Relaxed surfaces of MgZn2O3 (Imm2)

Miller indices refer to the conventional cell with roughly a = 3.2 Å, b = 9.7 Å, c = 4.6 Å. A slab's termination, or an adsorbate's site, needn't be the most stable one. Unless it was free, the lattice is the bulk crystal's, which may come from another functional.

A (010) slab (3 Mg, 9 O and 6 Zn atoms), relaxed in r2SCAN:
18
Lattice="3.2305 0 0 0 4.5358 0 0 0 27.2025" pbc="T T F"
O 1.615 3.471 7.202
Zn 0 4.353 7.38
Mg 1.615 2.262 8.734
O 0 1.18 8.776
Zn 0 0.018 10.394
O 1.615 3.409 10.362
O 0 1.146 12.003
Zn 1.615 2.292 11.984
Mg 0 0.002 13.601
O 1.615 3.429 13.601
O 0 1.146 15.199
Zn 1.615 2.292 15.218
Zn 0 0.018 16.809
O 1.615 3.409 16.841
O 0 1.18 18.427
Mg 1.615 2.262 18.468
Zn 0 4.353 19.823
O 1.615 3.471 20.001

A (132) slab (7 Mg, 21 O and 14 Zn atoms), relaxed in r2SCAN with the first 18 atoms held:
42
Lattice="5.5759 0 0 -0.0268 7.8941 0 0 0 23.9874" pbc="T T F"
Mg 0.005 0.008 10.376
O 5.564 1.966 10.395
Zn 1.848 2.629 10.389
O 1.836 4.607 10.377
Zn 3.698 5.26 10.389
O 3.703 7.239 10.388
Zn 2.789 0.007 11.997
O 2.794 1.985 11.996
Mg 4.645 2.648 11.985
O 4.628 4.607 12.003
Zn 0.912 5.27 11.997
O 0.9 7.248 11.986
Zn 0.003 0.016 13.605
O 5.567 1.995 13.594
Zn 1.853 2.648 13.605
O 1.859 4.626 13.604
Mg 3.71 5.289 13.593
O 3.692 7.248 13.611
O 0.047 1.954 7.177
O 1.893 4.527 7.217
O 3.697 7.225 7.167
Mg 1.783 2.665 7.275
Zn 5.377 0.138 7.405
Zn 3.504 5.394 7.402
Zn 4.656 2.633 8.737
Mg 0.911 5.25 8.724
O 2.8 1.952 8.763
O 4.649 4.599 8.772
O 0.895 7.21 8.775
Zn 2.741 7.882 8.76
Mg 2.783 0.046 15.209
O 2.801 1.995 15.235
O 4.641 4.633 15.212
O 0.933 7.244 15.21
Zn 4.661 2.666 15.259
Zn 0.92 5.271 15.274
Zn 5.403 0.164 16.571
Zn 3.52 5.44 16.603
Mg 1.773 2.736 16.697
O 0.06 1.984 16.807
O 1.893 4.596 16.822
O 3.716 7.27 16.772

A (100) slab (7 Mg, 21 O and 14 Zn atoms), relaxed in r2SCAN:
42
Lattice="4.5358 0 0 0 9.6618 0 0 0 24.0115" pbc="T T F"
O 1.07 1.58 7.162
O 1.071 4.831 7.218
O 1.07 8.082 7.162
Mg 0.068 0 7.259
Zn 0.22 3.203 7.408
Zn 0.22 6.459 7.408
Zn 2.237 1.6 8.733
Mg 2.277 4.831 8.747
Zn 2.237 8.062 8.733
O 3.381 0 8.756
O 3.367 3.212 8.785
O 3.367 6.45 8.785
Mg 4.491 0 10.39
O 1.108 1.595 10.387
Zn 4.529 3.219 10.408
O 1.138 4.831 10.38
Zn 4.529 6.443 10.408
O 1.108 8.067 10.387
O 3.388 0 12.006
Zn 2.243 1.608 12.006
O 3.375 3.231 12.006
Mg 2.235 4.831 12.006
O 3.375 6.431 12.006
Zn 2.243 8.054 12.006
Mg 4.491 0 13.622
O 1.108 1.595 13.624
Zn 4.529 3.219 13.603
O 1.138 4.831 13.631
Zn 4.529 6.443 13.603
O 1.108 8.067 13.624
O 3.367 3.212 15.226
O 3.367 6.45 15.226
O 3.381 0 15.256
Zn 2.237 1.6 15.279
Mg 2.277 4.831 15.264
Zn 2.237 8.062 15.279
Zn 0.22 3.203 16.603
Zn 0.22 6.459 16.603
Mg 0.068 0 16.753
O 1.07 1.58 16.849
O 1.071 4.831 16.794
O 1.07 8.082 16.849
